Relaxed surfaces of TiGeSi (Cmcm)

Miller indices refer to the conventional cell with roughly a = 3.6 Å, b = 14.1 Å, c = 3.6 Å. A slab's termination, or an adsorbate's site, needn't be the most stable one. Unless it was free, the lattice is the bulk crystal's, which may come from another functional.

A (010) slab (4 Ge, 4 Si and 4 Ti atoms), relaxed in RPBE:
12
Lattice="3.6242 0 0 0 3.6586 0 0 0 27.0765" pbc="T T F"
Ge 0 0.915 7.393
Ti 1.812 2.744 8.006
Si 1.812 0.915 9.987
Si 0 2.744 9.985
Ti 0 0.915 12.009
Ge 1.812 2.744 12.615
Ge 1.812 0.915 14.462
Ti 0 2.744 15.067
Si 0 0.915 17.092
Si 1.812 2.744 17.09
Ti 1.812 0.915 19.071
Ge 0 2.744 19.683

A (010) slab with H added as an adsorbate (8 Ge, 1 H, 8 Si and 8 Ti atoms), relaxed in RPBE with the first 16 atoms held:
25
Lattice="3.6242 3.6586 0 -3.6242 3.6586 0 0 0 27.0765" pbc="T T F"
Ge 0 0.915 6.143
Ge 0 4.573 6.143
Ti -1.812 2.744 6.756
Ti 1.812 2.744 6.756
Si 0 2.744 8.735
Si -1.812 4.573 8.737
Si 1.812 4.573 8.737
Si 0 6.403 8.735
Ti 0 0.915 10.759
Ti 0 4.573 10.759
Ge -1.812 2.744 11.365
Ge 1.812 2.744 11.365
Ge -1.812 4.573 13.212
Ge 1.812 4.573 13.212
Ti 0 2.744 13.817
Ti 0 6.403 13.817
Si 0 0.915 15.865
Si -1.813 2.744 15.859
Si 1.813 2.744 15.859
Si 0 4.573 15.865
Ti -1.812 4.573 17.83
Ti 1.812 4.573 17.83
Ge 0 6.403 18.424
Ge 0 2.744 18.903
H 0 2.744 20.482

A (010) slab with H added as an adsorbate (8 Ge, 1 H, 8 Si and 8 Ti atoms), relaxed in RPBE with the first 16 atoms held:
25
Lattice="3.6242 3.6586 0 -3.6242 3.6586 0 0 0 27.0765" pbc="T T F"
Ge 0 0.915 6.143
Ge 0 4.573 6.143
Ti -1.812 2.744 6.756
Ti 1.812 2.744 6.756
Si 0 2.744 8.735
Si -1.812 4.573 8.737
Si 1.812 4.573 8.737
Si 0 6.403 8.735
Ti 0 0.915 10.759
Ti 0 4.573 10.759
Ge -1.812 2.744 11.365
Ge 1.812 2.744 11.365
Ge -1.812 4.573 13.212
Ge 1.812 4.573 13.212
Ti 0 2.744 13.817
Ti 0 6.403 13.817
Si -1.806 2.745 15.85
Si -0.001 0.909 15.862
Si 1.816 2.746 15.856
Si -0.004 4.568 15.854
Ti 1.841 4.545 17.785
Ti -1.764 4.519 17.902
Ge 0.025 6.372 18.385
Ge -0.01 2.755 18.559
H -1.083 3.81 19.56

A (010) slab with H added as an adsorbate (8 Ge, 1 H, 8 Si and 8 Ti atoms), relaxed in RPBE with the first 16 atoms held:
25
Lattice="3.6242 3.6586 0 -3.6242 3.6586 0 0 0 27.0765" pbc="T T F"
Ge 0 0.915 6.143
Ge 0 4.573 6.143
Ti -1.812 2.744 6.756
Ti 1.812 2.744 6.756
Si 0 2.744 8.735
Si -1.812 4.573 8.737
Si 1.812 4.573 8.737
Si 0 6.403 8.735
Ti 0 0.915 10.759
Ti 0 4.573 10.759
Ge -1.812 2.744 11.365
Ge 1.812 2.744 11.365
Ge -1.812 4.573 13.212
Ge 1.812 4.573 13.212
Ti 0 2.744 13.817
Ti 0 6.403 13.817
Si 0.003 0.914 15.859
Si -1.812 2.747 15.853
Si 1.812 2.739 15.852
Si -0.003 4.573 15.859
Ti -1.812 4.574 17.804
Ti 1.812 4.573 17.899
Ge -0.001 2.744 18.412
Ge 0.001 6.402 18.412
H 1.812 4.59 19.685

A (010) slab (8 Ge, 8 Si and 8 Ti atoms), relaxed in RPBE with the first 16 atoms held:
24
Lattice="3.6242 3.6586 0 -3.6242 3.6586 0 0 0 27.0765" pbc="T T F"
Ge 0 0.915 6.143
Ge 0 4.573 6.143
Ti -1.812 2.744 6.756
Ti 1.812 2.744 6.756
Si 0 2.744 8.735
Si -1.812 4.573 8.737
Si 1.812 4.573 8.737
Si 0 6.403 8.735
Ti 0 0.915 10.759
Ti 0 4.573 10.759
Ge -1.812 2.744 11.365
Ge 1.812 2.744 11.365
Ge -1.812 4.573 13.212
Ge 1.812 4.573 13.212
Ti 0 2.744 13.817
Ti 0 6.403 13.817
Si 0 0.913 15.846
Si -1.814 2.744 15.842
Si 1.814 2.744 15.842
Si 0 4.575 15.846
Ti -1.812 4.573 17.826
Ti 1.812 4.573 17.826
Ge 0 2.744 18.429
Ge 0 6.403 18.426
